Relaxed surfaces of Hf3Pd13Sn2Co2 (C2/m)

Miller indices refer to the conventional cell with roughly a = 9.6 Å, b = 5.5 Å, c = 11.8 Å, beta = 105.7°. A slab's termination, or an adsorbate's site, needn't be the most stable one. Unless it was free, the lattice is the bulk crystal's, which may come from another functional.

A (001) slab (2 Co, 3 Hf, 13 Pd and 2 Sn atoms, net moment 2.3 μB), relaxed in PBEsol with the first 4 atoms held:
20
Lattice="5.5372 0 0 -2.7686 4.8303 0 0 0 24.1064" pbc="T T F"
Pd -1.398 2.45 12.021
Pd 1.398 2.45 12.021
Hf 2.769 4.818 12.005
Pd 2.769 0.033 12.097
Pd 0 4.781 7.443
Pd 1.397 2.378 7.514
Pd 4.14 2.378 7.514
Hf 2.769 4.721 7.699
Co 2.769 3.135 9.73
Sn 0 3.224 9.691
Pd 1.402 0.789 9.795
Pd 4.136 0.789 9.795
Pd 0 1.596 14.269
Hf 2.769 1.617 14.337
Pd -1.395 4.011 14.339
Pd 1.395 4.011 14.339
Co 2.769 3.265 16.427
Pd 1.396 0.862 16.562
Pd 4.142 0.862 16.562
Sn 0 3.263 16.706

A (001) slab (2 Co, 3 Hf, 13 Pd and 2 Sn atoms, net moment 2.1 μB), relaxed in PBEsol with the first 4 atoms held:
20
Lattice="5.5372 0 0 -2.7686 4.8303 0 0 0 24.1271" pbc="T T F"
Sn 2.769 1.588 12.102
Co 0 1.668 12.097
Pd -1.364 4.002 12.074
Pd 1.364 4.002 12.074
Pd 1.37 0.768 7.525
Pd 4.167 0.768 7.525
Hf 0 3.179 7.63
Pd 2.769 3.203 7.555
Pd 1.365 2.368 9.829
Pd 4.172 2.368 9.829
Pd 0 4.782 9.767
Hf 2.769 4.815 9.766
Hf 0 0.049 14.299
Pd -1.384 2.429 14.347
Pd 1.384 2.429 14.347
Pd 2.769 0.008 14.368
Co 2.769 3.239 16.414
Pd 1.371 0.802 16.587
Pd 4.167 0.802 16.587
Sn 0 3.217 16.674

A (20-1) slab (6 Co, 9 Hf, 39 Pd and 6 Sn atoms, net moment 5.9 μB), relaxed in PBEsol with the first 24 atoms held:
60
Lattice="5.5372 0 0 2.7686 11.472 0 0 0 29.2325" pbc="T T F"
Pd 4.167 6.648 12.17
Pd 6.907 6.648 12.17
Sn 2.769 2 12.281
Co 5.537 1.993 12.361
Pd 4.153 11.128 12.779
Pd 6.921 11.128 12.779
Co 5.537 8.791 13.198
Sn 2.769 8.785 13.278
Pd 1.37 4.136 13.388
Pd 4.167 4.136 13.388
Pd 2.769 6.23 14.548
Hf 5.537 6.327 14.517
Pd 1.364 1.684 14.674
Pd 4.173 1.684 14.674
Pd 2.769 10.784 15.17
Hf 5.537 10.784 15.17
Pd 4.133 8.413 15.666
Pd 6.941 8.413 15.666
Hf 2.769 3.769 15.823
Pd 5.537 3.867 15.792
Pd 4.139 5.96 16.951
Pd 6.936 5.96 16.951
Co 2.769 1.305 17.142
Sn 5.537 1.312 17.062
Sn 5.537 2.612 7.622
Co 2.769 2.614 7.867
Pd 1.376 0.292 8.028
Pd 4.161 0.292 8.028
Sn 5.537 9.44 8.436
Pd 1.386 4.816 8.626
Pd 4.151 4.816 8.626
Co 2.769 9.552 8.641
Pd 5.537 6.995 9.643
Hf 2.769 7.001 9.709
Pd 1.385 2.345 10.007
Pd 4.153 2.345 10.007
Hf 2.769 11.435 10.369
Pd 5.537 11.429 10.394
Pd 4.177 9.069 10.901
Pd 6.897 9.069 10.901
Hf 5.537 4.527 10.981
Pd 2.769 4.584 10.996
Pd 4.154 10.461 17.547
Pd 6.921 10.461 17.547
Co 2.769 8.134 18.004
Sn 5.537 8.126 18.049
Pd 1.394 3.421 18.164
Pd 4.143 3.421 18.164
Pd 5.537 5.54 19.311
Hf 2.769 5.546 19.352
Pd 1.415 0.969 19.483
Pd 4.122 0.969 19.483
Hf 2.769 10.011 19.817
Pd 5.537 10.09 19.963
Pd 4.144 7.716 20.362
Pd 6.93 7.716 20.362
Hf 5.537 3.132 20.505
Pd 2.769 3.082 20.618
Pd 1.38 5.192 21.615
Pd 4.157 5.192 21.615

A (110) slab (6 Co, 9 Hf, 39 Pd and 6 Sn atoms, net moment 5.7 μB), relaxed in PBEsol with the first 24 atoms held:
60
Lattice="5.5674 0 0 -2.7733 11.4658 0 0 0 29.0896" pbc="T T F"
Pd 1.389 6.583 12.074
Pd -1.39 6.659 12.072
Pd 0.02 2.029 12.279
Sn 2.813 2.003 12.258
Pd -1.366 11.133 12.728
Pd 1.417 11.133 12.728
Pd 0.02 8.771 13.177
Sn 2.795 8.796 13.198
Pd 1.431 4.14 13.384
Pd 4.219 4.217 13.382
Hf 0.051 6.338 14.488
Pd 2.787 6.323 14.475
Co 1.367 1.681 14.598
Pd 4.231 1.701 14.624
Hf 0.041 10.8 15.107
Pd 2.824 10.8 15.107
Pd -1.376 8.433 15.59
Co 1.488 8.453 15.616
Pd 0.068 3.811 15.739
Hf 2.804 3.796 15.725
Pd -1.365 5.917 16.832
Pd 1.424 5.993 16.829
Sn 0.059 1.337 17.015
Pd 2.834 1.363 17.037
Sn -0.019 2.653 7.665
Pd 2.812 2.671 7.719
Pd 1.37 0.3 7.974
Pd 4.182 0.318 8.028
Pd 2.795 9.393 8.507
Sn -0.035 9.476 8.474
Pd 4.201 4.847 8.63
Pd 1.408 4.905 8.626
Pd -0.029 7.048 9.642
Hf 2.81 6.985 9.747
Pd 1.397 2.34 9.934
Co 4.113 2.321 9.909
Hf -2.761 11.435 10.319
Pd 0.014 11.448 10.375
Hf -0.001 4.496 10.908
Co -1.334 9.087 10.863
Pd 1.371 9.073 10.851
Pd 2.831 4.483 10.976
Pd -1.346 10.482 17.505
Pd 1.452 10.481 17.49
Pd 2.843 8.118 17.935
Sn 0.091 8.157 17.915
Pd 4.248 3.463 18.148
Pd 1.453 3.528 18.154
Pd 0.037 5.679 19.219
Co 4.125 0.987 19.321
Hf 2.836 5.608 19.278
Pd 1.422 1.03 19.478
Hf 2.836 10.145 19.809
Pd 0.055 10.132 19.878
Co -1.236 7.805 20.164
Hf 0.045 3.219 20.44
Pd 1.501 7.799 20.358
Pd 2.914 3.1 20.538
Pd 1.435 5.231 21.525
Pd 4.212 5.409 21.493

A (100) slab (6 Co, 9 Hf, 39 Pd and 6 Sn atoms, net moment 5.5 μB), relaxed in PBEsol with the first 20 atoms held:
60
Lattice="5.5372 0 0 0 11.7965 0 0 0 28.0382" pbc="T T F"
Pd 1.384 0.654 12.15
Pd 4.153 0.654 12.15
Pd 1.364 3.276 13.06
Pd 4.173 3.276 13.06
Pd 0 5.725 13.197
Hf 2.769 5.648 13.265
Pd 1.398 8.108 13.409
Pd 4.139 8.108 13.409
Co 2.769 10.484 13.48
Sn 0 10.51 13.555
Pd 0 1.309 14.474
Hf 2.769 1.309 14.474
Sn 0 3.904 15.394
Co 2.769 3.93 15.469
Pd 1.398 6.306 15.54
Pd 4.139 6.306 15.54
Hf 2.769 8.766 15.684
Pd 0 8.69 15.752
Pd 1.364 11.138 15.889
Pd 4.173 11.138 15.889
Pd 1.346 11.045 7.662
Pd 4.191 11.045 7.662
Pd 1.372 1.958 8.44
Pd 4.165 1.958 8.44
Pd 2.769 4.361 8.61
Hf 0 4.262 8.734
Pd 1.356 6.776 8.763
Pd 4.181 6.776 8.763
Co 0 9.115 8.849
Sn 2.769 9.105 8.824
Hf 0 11.786 9.838
Pd 2.769 11.79 9.829
Sn 2.769 2.585 10.739
Co 0 2.642 10.784
Pd 1.369 5.004 10.9
Pd 4.169 5.004 10.9
Hf 0 7.442 11.004
Pd 2.769 7.378 11.105
Pd 1.409 9.815 11.232
Pd 4.128 9.815 11.232
Pd 1.389 1.965 16.829
Pd 4.148 1.965 16.829
Pd 1.409 4.569 17.715
Pd 4.128 4.569 17.715
Pd 2.769 7.03 17.829
Hf 0 6.979 17.939
Pd 1.374 9.419 18.052
Pd 4.163 9.419 18.052
Co 0 0.002 18.158
Sn 2.769 0.041 18.197
Hf 0 2.605 19.093
Pd 2.769 2.722 19.264
Co 0 5.352 19.888
Sn 2.769 5.266 20.087
Pd 1.362 7.626 20.195
Pd 4.175 7.626 20.195
Hf 0 10.085 20.216
Pd 1.366 0.627 20.43
Pd 4.171 0.627 20.43
Pd 2.769 10.013 20.368
